Relaxed crystal structures

EuRu2Si2 (I4/mmm), relaxed in r2SCAN:
{"group": "I4/mmm", "cell": {"a": 4.206, "c": 9.829}, "sites": [["Eu", "2a", 0, 0, 0], ["Ru", "4d", 0, 0.5, 0.25], ["Si", "4e", 0, 0, 0.3604]]}

EuRe2Si2 (I4/mmm), relaxed in r2SCAN:
{"group": "I4/mmm", "cell": {"a": 4.06, "c": 10.685}, "sites": [["Eu", "2a", 0, 0, 0], ["Re", "4d", 0, 0.5, 0.25], ["Si", "4e", 0, 0, 0.3791]]}
